Relaxed structures from a DFT study of the reaction O-H* + (O)2TiCl2* → (O)3TiCl* + HCl (later ligand exchange; following O-H* + TiCl4 → O-TiCl3* + HCl and then O-H* + O-TiCl3* → (O)2TiCl2* + HCl; the grafted Ti is bonded to two O of the surface) on hydroxylated anatase TiO2(001), with 4.7 terminal OH per nm²

They can include metastable forms and reference structures, such as a clean host or a free molecule. Learned potentials proposed many of the starting structures, and made any amorphous part.

A slab (Cl3H11O78Ti37), relaxed in r2SCAN+rVV10 with the first 63 atoms held:
129
Lattice="11.3252 0 0 0 11.3252 0 0 0 25" pbc="T T F"
H 8.209 0.358 6
H 1.219 0.565 6.51
H 5.074 3.08 6.616
O 7.602 0.597 6.709
H 11.316 2.146 6.725
O 0.296 0.587 6.818
O 3.492 0.589 6.821
H 3.692 1.567 6.768
H 7.426 2.144 6.76
O 11.254 3.138 6.788
O 4.137 3.077 6.883
O 7.269 3.125 6.881
O 0.017 5.879 7.621
O 3.733 5.895 7.627
O 7.56 5.909 7.598
O 11.28 9.149 7.622
O 3.805 9.166 7.598
O 7.571 9.197 7.658
Ti 11.31 4.165 8.206
Ti 3.755 10.856 8.22
Ti 7.536 10.867 8.233
Ti 3.772 4.221 8.28
Ti 7.527 4.213 8.252
Ti 11.322 10.812 8.269
Ti -0.001 7.499 8.414
Ti 3.772 7.538 8.405
Ti 7.549 7.511 8.417
O 5.666 11.151 8.643
O 1.909 3.917 8.657
O 9.411 4.004 8.693
O 9.453 11.131 8.65
O 5.644 4.198 8.778
O 5.663 7.532 8.775
O 9.434 7.519 8.785
O 1.884 7.566 8.78
O 1.871 10.9 8.752
O 3.765 3.738 10.233
O 7.541 3.722 10.218
O 11.323 3.737 10.187
O 7.551 11.246 10.197
O 11.315 11.25 10.237
O 3.781 11.277 10.204
O 3.774 7.502 10.328
O 7.546 7.479 10.333
O 11.324 7.494 10.337
Ti 1.874 3.714 10.639
Ti 9.431 3.734 10.633
Ti 5.655 11.305 10.639
Ti 9.438 11.298 10.65
Ti 5.659 3.75 10.664
Ti 1.887 7.501 10.727
Ti 5.658 7.518 10.728
Ti 9.437 7.509 10.728
Ti 1.89 11.271 10.658
O 1.876 1.839 11.058
O 5.665 1.846 11.059
O 9.434 1.844 11.06
O 1.883 5.615 11.093
O 5.657 5.631 11.125
O 9.435 5.617 11.103
O 1.894 9.389 11.119
O 5.66 9.404 11.093
O 9.427 9.398 11.096
O 5.651 11.287 12.602
O 9.424 11.3 12.638
O 1.869 3.722 12.665
O 5.662 3.723 12.698
O 9.436 3.729 12.675
O 1.91 7.499 12.688
O 5.646 7.522 12.693
O 9.41 7.506 12.688
O 1.88 11.296 12.66
Ti 1.891 9.415 13.032
Ti 5.651 9.409 13.027
Ti 9.406 9.425 13.02
Ti 5.653 1.826 13.084
Ti 1.87 1.862 13.116
Ti 9.43 1.878 13.103
Ti 1.911 5.602 13.107
Ti 5.666 5.592 13.118
Ti 9.411 5.61 13.127
O 3.77 9.438 13.432
O 7.528 9.413 13.421
O 11.314 9.362 13.37
O 3.758 1.838 13.529
O 7.555 1.82 13.517
O 11.309 1.803 13.542
O 3.779 5.625 13.537
O 0.007 5.619 13.553
O 7.54 5.631 13.553
O 5.665 1.405 14.964
O 1.874 9.402 14.978
O 5.649 9.453 14.991
O 9.421 9.451 14.956
O 1.875 1.77 15.105
O 9.414 1.78 15.119
O 1.908 5.79 15.069
O 5.645 5.828 15.086
O 9.437 5.781 15.073
Ti 11.306 9.328 15.253
Ti 3.763 9.436 15.349
Ti 7.537 9.415 15.347
Ti 3.782 1.427 15.501
Ti 7.539 1.406 15.489
Ti 11.311 1.501 15.53
Ti 0.015 5.834 15.484
Ti 3.79 6.078 15.522
Ti 7.553 6.061 15.556
O 11.26 7.651 15.852
O 11.319 11.124 15.897
O 3.751 7.758 16.098
O 7.558 7.783 16.119
O 3.699 11.06 16.147
O 7.597 11.064 16.139
O 11.293 4.028 16.188
O 4.117 2.51 16.857
O 7.131 2.527 16.879
H 3.956 3.491 16.998
O 3.754 5.03 17.033
O 7.555 5.077 17.001
H 6.185 2.518 17.125
H 7.496 4.088 17.079
O 11.313 1.894 17.453
H 3.13 5.228 17.748
Ti 0.114 3.799 17.981
H 0.156 1.177 18.074
Cl 0.647 6.077 18.078
Cl 1.919 3.262 19.208
Cl 9.599 3.831 19.172

A slab (Cl2H10O78Ti37), relaxed in r2SCAN+rVV10 with the first 63 atoms held:
127
Lattice="11.3252 0 0 0 11.3252 0 0 0 25" pbc="T T F"
H 8.209 0.358 6
H 1.219 0.565 6.51
H 5.074 3.08 6.616
O 7.602 0.597 6.709
H 11.316 2.146 6.725
O 0.296 0.587 6.818
O 3.492 0.589 6.821
H 3.692 1.567 6.768
H 7.426 2.144 6.76
O 11.254 3.138 6.788
O 4.137 3.077 6.883
O 7.269 3.125 6.881
O 0.017 5.879 7.621
O 3.733 5.895 7.627
O 7.56 5.909 7.598
O 11.28 9.149 7.622
O 3.805 9.166 7.598
O 7.571 9.197 7.658
Ti 11.31 4.165 8.206
Ti 3.755 10.856 8.22
Ti 7.536 10.867 8.233
Ti 3.772 4.221 8.28
Ti 7.527 4.213 8.252
Ti 11.322 10.812 8.269
Ti -0.001 7.499 8.414
Ti 3.772 7.538 8.405
Ti 7.549 7.511 8.417
O 5.666 11.151 8.643
O 1.909 3.917 8.657
O 9.411 4.004 8.693
O 9.453 11.131 8.65
O 5.644 4.198 8.778
O 5.663 7.532 8.775
O 9.434 7.519 8.785
O 1.884 7.566 8.78
O 1.871 10.9 8.752
O 3.765 3.738 10.233
O 7.541 3.722 10.218
O 11.323 3.737 10.187
O 7.551 11.246 10.197
O 11.315 11.25 10.237
O 3.781 11.277 10.204
O 3.774 7.502 10.328
O 7.546 7.479 10.333
O 11.324 7.494 10.337
Ti 1.874 3.714 10.639
Ti 9.431 3.734 10.633
Ti 5.655 11.305 10.639
Ti 9.438 11.298 10.65
Ti 5.659 3.75 10.664
Ti 1.887 7.501 10.727
Ti 5.658 7.518 10.728
Ti 9.437 7.509 10.728
Ti 1.89 11.271 10.658
O 1.876 1.839 11.058
O 5.665 1.846 11.059
O 9.434 1.844 11.06
O 1.883 5.615 11.093
O 5.657 5.631 11.125
O 9.435 5.617 11.103
O 1.894 9.389 11.119
O 5.66 9.404 11.093
O 9.427 9.398 11.096
O 5.657 11.288 12.607
O 9.427 11.298 12.638
O 1.865 3.72 12.671
O 5.662 3.725 12.697
O 9.445 3.727 12.679
O 1.897 7.504 12.69
O 5.653 7.52 12.693
O 9.422 7.512 12.683
O 1.892 11.293 12.651
Ti 1.892 9.408 13.034
Ti 5.659 9.41 13.029
Ti 9.421 9.418 13.023
Ti 1.883 1.849 13.107
Ti 5.657 1.832 13.086
Ti 9.434 1.868 13.099
Ti 1.882 5.593 13.11
Ti 5.663 5.594 13.127
Ti 9.429 5.605 13.116
O 3.774 9.431 13.432
O 7.54 9.412 13.425
O 11.32 9.408 13.404
O 3.768 1.845 13.53
O 7.559 1.825 13.517
O 11.315 1.803 13.546
O -0.001 5.639 13.532
O 3.766 5.62 13.55
O 7.544 5.619 13.562
O 5.673 1.43 14.977
O 1.88 9.423 14.979
O 5.656 9.431 14.987
O 9.434 9.407 14.967
O 1.883 1.671 15.075
O 9.423 1.729 15.104
O 1.875 5.83 15.078
O 5.642 5.838 15.088
O 9.453 5.874 15.057
Ti 3.771 9.423 15.35
Ti 11.317 9.419 15.308
Ti 7.543 9.397 15.35
Ti 0.002 1.431 15.525
Ti 3.789 1.401 15.506
Ti 7.549 1.39 15.487
Ti 3.774 6.075 15.517
Ti 11.317 6.096 15.507
Ti 7.552 6.063 15.55
O 0.009 7.779 16.09
O 3.743 7.751 16.107
O 7.545 7.776 16.14
O 7.594 11.049 16.13
O 11.304 11.073 16.081
O 3.738 11.038 16.157
O 4.044 2.471 16.886
O 7.194 2.499 16.905
H 3.939 3.465 16.975
O 3.743 4.998 17.004
O 7.604 5.043 16.968
O 0.04 2.379 17.074
H 7.534 4.054 17.057
O 11.292 5.141 17.051
H 6.274 2.462 17.222
H 3.149 5.123 17.76
Ti 11.318 3.77 18.163
Cl 9.528 3.692 19.431
Cl 1.852 3.915 19.383

A slab (Cl2H10O78Ti37), relaxed in r2SCAN+rVV10 with the first 63 atoms held:
127
Lattice="11.3252 0 0 0 11.3252 0 0 0 25" pbc="T T F"
H 8.209 0.358 6
H 1.219 0.565 6.51
H 5.074 3.08 6.616
O 7.602 0.597 6.709
H 11.316 2.146 6.725
O 0.296 0.587 6.818
O 3.492 0.589 6.821
H 3.692 1.567 6.768
H 7.426 2.144 6.76
O 11.254 3.138 6.788
O 4.137 3.077 6.883
O 7.269 3.125 6.881
O 0.017 5.879 7.621
O 3.733 5.895 7.627
O 7.56 5.909 7.598
O 11.28 9.149 7.622
O 3.805 9.166 7.598
O 7.571 9.197 7.658
Ti 11.31 4.165 8.206
Ti 3.755 10.856 8.22
Ti 7.536 10.867 8.233
Ti 3.772 4.221 8.28
Ti 7.527 4.213 8.252
Ti 11.322 10.812 8.269
Ti -0.001 7.499 8.414
Ti 3.772 7.538 8.405
Ti 7.549 7.511 8.417
O 5.666 11.151 8.643
O 1.909 3.917 8.657
O 9.411 4.004 8.693
O 9.453 11.131 8.65
O 5.644 4.198 8.778
O 5.663 7.532 8.775
O 9.434 7.519 8.785
O 1.884 7.566 8.78
O 1.871 10.9 8.752
O 3.765 3.738 10.233
O 7.541 3.722 10.218
O 11.323 3.737 10.187
O 7.551 11.246 10.197
O 11.315 11.25 10.237
O 3.781 11.277 10.204
O 3.774 7.502 10.328
O 7.546 7.479 10.333
O 11.324 7.494 10.337
Ti 1.874 3.714 10.639
Ti 9.431 3.734 10.633
Ti 5.655 11.305 10.639
Ti 9.438 11.298 10.65
Ti 5.659 3.75 10.664
Ti 1.887 7.501 10.727
Ti 5.658 7.518 10.728
Ti 9.437 7.509 10.728
Ti 1.89 11.271 10.658
O 1.876 1.839 11.058
O 5.665 1.846 11.059
O 9.434 1.844 11.06
O 1.883 5.615 11.093
O 5.657 5.631 11.125
O 9.435 5.617 11.103
O 1.894 9.389 11.119
O 5.66 9.404 11.093
O 9.427 9.398 11.096
O 1.908 11.287 12.647
O 5.654 11.298 12.63
O 9.414 11.292 12.629
O 1.872 3.714 12.672
O 5.661 3.726 12.693
O 9.438 3.717 12.681
O 1.887 7.5 12.69
O 5.658 7.526 12.681
O 9.431 7.51 12.687
Ti 1.895 9.402 13.034
Ti 5.659 9.422 13.028
Ti 9.423 9.41 13.022
Ti 1.891 1.846 13.096
Ti 5.659 1.861 13.097
Ti 9.426 1.853 13.095
Ti 1.884 5.592 13.117
Ti 5.658 5.618 13.127
Ti 9.432 5.593 13.119
O 3.777 9.375 13.432
O 7.541 9.384 13.424
O 11.322 9.403 13.404
O 3.775 1.814 13.539
O 7.542 1.809 13.537
O 11.321 1.783 13.518
O 11.32 5.613 13.541
O 3.763 5.595 13.555
O 7.553 5.602 13.555
O 5.658 5.985 15.03
O 1.882 9.46 14.979
O 5.66 9.483 14.986
O 9.435 9.472 14.967
O 1.88 1.674 15.066
O 5.659 1.688 15.081
O 9.436 1.667 15.063
O 1.863 5.867 15.066
O 9.452 5.868 15.068
Ti 3.773 9.418 15.349
Ti 7.547 9.424 15.345
Ti 11.32 9.427 15.308
Ti 3.776 1.433 15.526
Ti 7.54 1.432 15.525
Ti 11.32 1.413 15.486
Ti 3.773 6.095 15.526
Ti 7.542 6.101 15.526
Ti 11.32 6.095 15.516
O 3.749 7.815 16.142
O 7.574 7.82 16.138
O 11.315 7.788 16.079
O 3.747 11.099 16.126
O 7.571 11.098 16.13
O 11.322 11.076 16.099
O 3.824 5.053 16.919
O 7.489 5.062 16.923
O 11.314 2.401 17.022
O 3.762 2.493 17.021
O 7.562 2.497 17.016
H 3.856 4.062 17.028
H 7.456 4.072 17.029
O 11.322 5.158 17.084
H 3.246 2.304 17.818
H 8.101 2.32 17.801
Ti 11.317 3.751 18.144
Cl 1.819 3.623 19.405
Cl 9.486 3.627 19.4

A slab (Cl2H10O78Ti37), relaxed in r2SCAN+rVV10 with the first 63 atoms held:
127
Lattice="11.3252 0 0 0 11.3252 0 0 0 25" pbc="T T F"
H 8.209 0.358 6
H 1.219 0.565 6.51
H 5.074 3.08 6.616
O 7.602 0.597 6.709
H 11.316 2.146 6.725
O 0.296 0.587 6.818
O 3.492 0.589 6.821
H 3.692 1.567 6.768
H 7.426 2.144 6.76
O 11.254 3.138 6.788
O 4.137 3.077 6.883
O 7.269 3.125 6.881
O 0.017 5.879 7.621
O 3.733 5.895 7.627
O 7.56 5.909 7.598
O 11.28 9.149 7.622
O 3.805 9.166 7.598
O 7.571 9.197 7.658
Ti 11.31 4.165 8.206
Ti 3.755 10.856 8.22
Ti 7.536 10.867 8.233
Ti 3.772 4.221 8.28
Ti 7.527 4.213 8.252
Ti 11.322 10.812 8.269
Ti -0.001 7.499 8.414
Ti 3.772 7.538 8.405
Ti 7.549 7.511 8.417
O 9.453 11.131 8.65
O 5.666 11.151 8.643
O 1.91 3.917 8.657
O 9.411 4.004 8.693
O 5.644 4.198 8.778
O 5.663 7.532 8.775
O 9.434 7.519 8.785
O 1.884 7.566 8.78
O 1.871 10.9 8.752
O 3.765 3.738 10.233
O 7.541 3.722 10.218
O 11.323 3.737 10.187
O 7.551 11.246 10.197
O 11.315 11.25 10.237
O 3.781 11.277 10.204
O 3.774 7.502 10.328
O 7.546 7.479 10.333
O 11.324 7.494 10.337
Ti 1.874 3.714 10.639
Ti 9.431 3.734 10.633
Ti 5.655 11.305 10.639
Ti 9.438 11.298 10.65
Ti 5.659 3.75 10.664
Ti 1.887 7.501 10.727
Ti 5.658 7.518 10.728
Ti 9.437 7.51 10.728
Ti 1.89 11.271 10.658
O 1.876 1.839 11.058
O 5.665 1.846 11.06
O 9.434 1.844 11.06
O 1.883 5.615 11.093
O 5.657 5.632 11.125
O 9.435 5.617 11.103
O 1.894 9.389 11.119
O 5.66 9.404 11.093
O 9.427 9.398 11.096
O 1.892 11.288 12.646
O 5.655 11.293 12.617
O 9.429 11.294 12.629
O 1.872 3.729 12.672
O 5.661 3.734 12.694
O 9.438 3.732 12.681
O 1.901 7.502 12.69
O 5.657 7.522 12.693
O 9.418 7.512 12.688
Ti 1.895 9.409 13.033
Ti 5.659 9.416 13.029
Ti 9.423 9.415 13.023
Ti 1.882 1.846 13.101
Ti 5.655 1.837 13.104
Ti 9.429 1.853 13.101
Ti 1.89 5.592 13.111
Ti 5.659 5.595 13.119
Ti 9.428 5.593 13.113
O 3.776 9.45 13.433
O 11.321 9.423 13.404
O 7.541 9.456 13.426
O 7.553 1.85 13.53
O 11.321 1.827 13.521
O 3.765 1.855 13.53
O 11.32 5.658 13.537
O 3.774 5.637 13.559
O 7.543 5.645 13.559
O 5.658 1.484 15.002
O 1.865 1.598 15.045
O 9.451 1.595 15.044
O 1.882 9.368 14.979
O 5.66 9.367 14.988
O 9.435 9.379 14.968
O 1.878 5.792 15.087
O 5.659 5.789 15.109
O 9.438 5.792 15.09
Ti 7.546 9.406 15.347
Ti 11.32 9.393 15.307
Ti 3.773 9.403 15.351
Ti 3.775 1.388 15.509
Ti 7.542 1.389 15.509
Ti 11.321 1.384 15.499
Ti 3.776 6.05 15.539
Ti 7.541 6.054 15.539
Ti 11.32 6.065 15.504
O 3.748 7.719 16.117
O 7.575 7.724 16.114
O 11.316 7.739 16.084
O 11.322 11.028 16.093
O 3.746 11.004 16.151
O 7.571 11.005 16.152
O 3.83 2.456 16.88
O 7.487 2.459 16.878
O 11.319 2.365 17.036
H 3.86 3.445 17.014
H 7.456 3.448 17.012
O 3.759 5.007 17.048
O 7.556 5.011 17.049
O 11.323 5.125 17.073
H 3.208 5.178 17.826
H 8.11 5.178 17.824
Ti 11.321 3.736 18.145
Cl 1.825 3.812 19.404
Cl 9.491 3.817 19.403

A slab (ClH9O78Ti37), relaxed in r2SCAN+rVV10 with the first 63 atoms held:
125
Lattice="11.3252 0 0 0 11.3252 0 0 0 27.5" pbc="T T F"
H 8.209 0.358 6
H 1.219 0.565 6.51
H 5.074 3.08 6.616
O 7.602 0.597 6.709
H 11.316 2.146 6.725
O 0.296 0.587 6.818
O 3.492 0.589 6.821
H 3.692 1.567 6.768
H 7.426 2.144 6.76
O 11.254 3.138 6.788
O 4.137 3.077 6.883
O 7.269 3.125 6.881
O 0.017 5.879 7.621
O 3.733 5.895 7.627
O 7.56 5.909 7.598
O 11.28 9.149 7.622
O 3.805 9.166 7.598
O 7.571 9.197 7.658
Ti 11.31 4.165 8.206
Ti 3.755 10.856 8.22
Ti 7.536 10.867 8.233
Ti 3.772 4.221 8.28
Ti 7.527 4.213 8.252
Ti 11.322 10.812 8.269
Ti -0.001 7.499 8.414
Ti 3.772 7.538 8.405
Ti 7.549 7.511 8.417
O 9.453 11.131 8.65
O 5.666 11.151 8.643
O 1.91 3.917 8.657
O 9.411 4.004 8.693
O 5.644 4.198 8.778
O 5.663 7.532 8.775
O 9.434 7.519 8.785
O 1.884 7.566 8.78
O 1.871 10.9 8.752
O 3.765 3.738 10.233
O 7.541 3.722 10.218
O 11.323 3.737 10.187
O 7.551 11.246 10.197
O 11.315 11.25 10.237
O 3.781 11.277 10.204
O 3.774 7.502 10.328
O 7.546 7.479 10.333
O 11.324 7.494 10.337
Ti 1.874 3.714 10.639
Ti 9.431 3.734 10.633
Ti 5.655 11.305 10.639
Ti 9.438 11.298 10.65
Ti 5.659 3.75 10.664
Ti 1.887 7.501 10.727
Ti 5.658 7.518 10.728
Ti 9.437 7.51 10.728
Ti 1.89 11.271 10.658
O 1.876 1.839 11.058
O 5.665 1.846 11.06
O 9.434 1.844 11.06
O 1.883 5.615 11.093
O 5.657 5.632 11.125
O 9.435 5.617 11.103
O 1.894 9.389 11.119
O 5.66 9.404 11.093
O 9.427 9.398 11.096
O 5.658 11.298 12.634
O 9.43 11.279 12.603
O 1.908 3.721 12.674
O 5.636 3.73 12.689
O 9.425 3.724 12.691
O 1.875 7.5 12.699
O 5.662 7.513 12.698
O 9.444 7.523 12.657
O 1.876 11.298 12.654
Ti 1.876 9.41 13.041
Ti 5.66 9.416 13.031
Ti 9.436 9.41 13.031
Ti 9.423 1.841 13.059
Ti 1.874 1.85 13.124
Ti 5.644 1.853 13.101
Ti 1.883 5.59 13.128
Ti 5.666 5.598 13.134
Ti 9.45 5.611 13.09
O 3.769 9.43 13.419
O 7.549 9.396 13.432
O 11.315 9.425 13.441
O 7.534 1.819 13.492
O 11.308 1.852 13.53
O 0.01 5.587 13.541
O 3.772 1.817 13.567
O 3.778 5.646 13.577
O 7.546 5.593 13.558
O 9.394 1.368 14.938
O 9.455 6.144 14.938
O 1.888 9.449 14.984
O 5.651 9.394 14.971
O 9.43 9.409 14.997
O 1.853 1.683 15.088
O 5.703 1.671 15.083
O 1.875 5.815 15.11
O 5.67 5.759 15.141
Ti 3.768 9.437 15.333
Ti 7.559 1.33 15.446
Ti 7.543 9.356 15.354
Ti 11.318 9.449 15.37
Ti 11.278 1.431 15.501
Ti 3.766 1.451 15.546
Ti 7.594 6.047 15.52
Ti 3.786 6.072 15.534
Ti 11.308 6.137 15.517
O 3.754 7.752 16.089
O 7.481 11.014 16.126
O 3.789 11.064 16.127
O 7.497 7.74 16.162
O 0.069 7.816 16.159
O 0.017 11.079 16.168
O 10.756 2.57 16.761
O 8.118 4.929 16.795
O 7.972 2.454 16.918
O 10.868 5.128 16.924
O 3.827 2.49 16.956
H 3.795 3.482 17.066
O 3.726 5.054 17.082
H 7.196 2.907 17.281
Ti 9.594 3.885 17.357
H 3.109 5.313 17.775
Cl 9.532 3.812 19.548

A slab (ClH9O78Ti37), relaxed in r2SCAN+rVV10 with the first 63 atoms held:
125
Lattice="11.3252 0 0 0 11.3252 0 0 0 27.5" pbc="T T F"
H 8.209 0.358 6
H 1.219 0.565 6.51
H 5.074 3.08 6.616
O 7.602 0.597 6.709
H 11.316 2.146 6.725
O 0.296 0.587 6.818
O 3.492 0.589 6.821
H 3.692 1.567 6.768
H 7.426 2.144 6.76
O 11.254 3.138 6.788
O 4.137 3.077 6.883
O 7.269 3.125 6.881
O 0.017 5.879 7.621
O 3.733 5.895 7.627
O 7.56 5.909 7.598
O 11.28 9.149 7.622
O 3.805 9.166 7.598
O 7.571 9.197 7.658
Ti 11.31 4.165 8.206
Ti 3.755 10.856 8.22
Ti 7.536 10.867 8.233
Ti 3.772 4.221 8.28
Ti 7.527 4.213 8.252
Ti 11.322 10.812 8.269
Ti -0.001 7.499 8.414
Ti 3.772 7.538 8.405
Ti 7.549 7.511 8.417
O 9.453 11.131 8.65
O 5.666 11.151 8.643
O 1.91 3.917 8.657
O 9.411 4.004 8.693
O 5.644 4.198 8.778
O 5.663 7.532 8.775
O 9.434 7.519 8.785
O 1.884 7.566 8.78
O 1.871 10.9 8.752
O 3.765 3.738 10.233
O 7.541 3.722 10.218
O 11.323 3.737 10.187
O 7.551 11.246 10.197
O 11.315 11.25 10.237
O 3.781 11.277 10.204
O 3.774 7.502 10.328
O 7.546 7.479 10.333
O 11.324 7.494 10.337
Ti 1.874 3.714 10.639
Ti 9.431 3.734 10.633
Ti 5.655 11.305 10.639
Ti 9.438 11.298 10.65
Ti 5.659 3.75 10.664
Ti 1.887 7.501 10.727
Ti 5.658 7.518 10.728
Ti 9.437 7.51 10.728
Ti 1.89 11.271 10.658
O 1.876 1.839 11.058
O 5.665 1.846 11.06
O 9.434 1.844 11.06
O 1.883 5.615 11.093
O 5.657 5.632 11.125
O 9.435 5.617 11.103
O 1.894 9.389 11.119
O 5.66 9.404 11.093
O 9.427 9.398 11.096
O 5.658 11.307 12.636
O 9.445 11.279 12.592
O 1.909 3.723 12.673
O 5.636 3.732 12.689
O 9.426 3.724 12.691
O 1.872 7.492 12.696
O 5.663 7.523 12.697
O 9.434 7.523 12.667
O 1.881 11.29 12.657
Ti 1.876 9.404 13.041
Ti 5.662 9.426 13.03
Ti 9.437 9.406 13.031
Ti 9.447 1.826 13.069
Ti 1.88 1.851 13.112
Ti 5.661 1.861 13.114
Ti 1.878 5.591 13.138
Ti 5.65 5.606 13.123
Ti 9.431 5.595 13.081
O 3.769 9.395 13.418
O 11.316 9.408 13.442
O 7.55 9.454 13.432
O 0.008 1.861 13.52
O 7.549 1.861 13.53
O 7.533 5.641 13.516
O 3.778 1.808 13.553
O 3.773 5.637 13.592
O 11.312 5.596 13.55
O 9.454 1.28 14.907
O 9.396 6.044 14.97
O 1.889 9.369 14.984
O 9.431 9.423 14.997
O 5.652 9.455 14.971
O 1.876 1.644 15.086
O 5.669 1.708 15.106
O 1.854 5.778 15.112
O 5.706 5.787 15.119
Ti 3.77 9.378 15.332
Ti 11.319 9.37 15.37
Ti 7.544 9.471 15.354
Ti 11.302 1.336 15.494
Ti 3.784 1.406 15.517
Ti 7.598 1.436 15.49
Ti 11.285 6.044 15.526
Ti 7.557 6.142 15.469
Ti 3.766 6.029 15.565
O 3.797 7.749 16.119
O 7.483 7.801 16.101
O 3.75 11.061 16.097
O 0.011 7.734 16.155
O 0.074 10.994 16.174
O 7.498 11.08 16.176
O 8.129 2.611 16.704
O 10.777 4.957 16.84
O 10.855 2.393 16.856
O 3.821 5.014 16.997
O 7.979 5.081 16.995
O 3.726 2.44 17.052
H 3.791 4.021 17.082
Ti 9.592 3.632 17.347
H 7.202 4.66 17.39
H 3.135 2.161 17.762
Cl 9.506 3.57 19.538

A slab (ClH9O78Ti37), relaxed in r2SCAN+rVV10 with the first 63 atoms held:
125
Lattice="11.3252 0 0 0 11.3252 0 0 0 27.5" pbc="T T F"
H 8.209 0.358 6
H 1.219 0.565 6.51
H 5.074 3.08 6.616
O 7.602 0.597 6.709
H 11.316 2.146 6.725
O 0.296 0.587 6.818
O 3.492 0.589 6.821
H 3.692 1.567 6.768
H 7.426 2.144 6.76
O 11.254 3.138 6.788
O 4.137 3.077 6.883
O 7.269 3.125 6.881
O 0.017 5.879 7.621
O 3.733 5.895 7.627
O 7.56 5.909 7.598
O 11.28 9.149 7.622
O 3.805 9.166 7.598
O 7.571 9.197 7.658
Ti 11.31 4.165 8.206
Ti 3.755 10.856 8.22
Ti 7.536 10.867 8.233
Ti 3.772 4.221 8.28
Ti 7.527 4.213 8.252
Ti 11.322 10.812 8.269
Ti -0.001 7.499 8.414
Ti 3.772 7.538 8.405
Ti 7.549 7.511 8.417
O 9.453 11.131 8.65
O 5.666 11.151 8.643
O 1.91 3.917 8.657
O 9.411 4.004 8.693
O 5.644 4.198 8.778
O 5.663 7.532 8.775
O 9.434 7.519 8.785
O 1.884 7.566 8.78
O 1.871 10.9 8.752
O 3.765 3.738 10.233
O 7.541 3.722 10.218
O 11.323 3.737 10.187
O 7.551 11.246 10.197
O 11.315 11.25 10.237
O 3.781 11.277 10.204
O 3.774 7.502 10.328
O 7.546 7.479 10.333
O 11.324 7.494 10.337
Ti 1.874 3.714 10.639
Ti 9.431 3.734 10.633
Ti 5.655 11.305 10.639
Ti 9.438 11.298 10.65
Ti 5.659 3.75 10.664
Ti 1.887 7.501 10.727
Ti 5.658 7.518 10.728
Ti 9.437 7.51 10.728
Ti 1.89 11.271 10.658
O 1.876 1.839 11.058
O 5.665 1.846 11.06
O 9.434 1.844 11.06
O 1.883 5.615 11.093
O 5.657 5.632 11.125
O 9.435 5.617 11.103
O 1.894 9.389 11.119
O 5.66 9.404 11.093
O 9.427 9.398 11.096
O 5.657 11.298 12.634
O 9.43 11.279 12.603
O 1.908 3.721 12.673
O 5.635 3.73 12.689
O 9.425 3.724 12.691
O 1.874 7.5 12.699
O 5.663 7.513 12.698
O 9.444 7.523 12.657
O 1.875 11.298 12.654
Ti 1.875 9.41 13.041
Ti 5.66 9.416 13.031
Ti 9.436 9.411 13.031
Ti 9.423 1.841 13.058
Ti 1.874 1.85 13.124
Ti 5.644 1.853 13.101
Ti 1.882 5.59 13.127
Ti 5.666 5.598 13.134
Ti 9.45 5.611 13.09
O 3.768 9.429 13.418
O 7.549 9.396 13.432
O 11.315 9.425 13.441
O 7.534 1.819 13.492
O 11.308 1.852 13.529
O 0.009 5.587 13.541
O 3.772 1.816 13.567
O 3.778 5.647 13.576
O 7.546 5.593 13.558
O 9.394 1.368 14.937
O 9.455 6.145 14.938
O 1.888 9.45 14.984
O 5.651 9.395 14.971
O 9.429 9.409 14.997
O 1.853 1.682 15.088
O 5.703 1.671 15.082
O 1.875 5.816 15.11
O 5.669 5.757 15.142
Ti 3.768 9.437 15.333
Ti 7.56 1.33 15.446
Ti 7.543 9.357 15.354
Ti 11.318 9.449 15.37
Ti 3.765 1.45 15.546
Ti 11.278 1.431 15.501
Ti 7.593 6.047 15.52
Ti 3.785 6.072 15.534
Ti 11.307 6.138 15.517
O 3.753 7.753 16.089
O 7.481 11.014 16.127
O 3.789 11.064 16.128
O 7.496 7.741 16.162
O 0.07 7.817 16.159
O 0.016 11.079 16.168
O 10.756 2.57 16.76
O 8.118 4.93 16.796
O 7.973 2.454 16.918
O 10.869 5.129 16.924
O 3.828 2.49 16.956
H 3.795 3.481 17.065
O 3.721 5.054 17.081
H 7.196 2.906 17.282
Ti 9.595 3.885 17.357
H 3.092 5.307 17.767
Cl 9.533 3.812 19.547
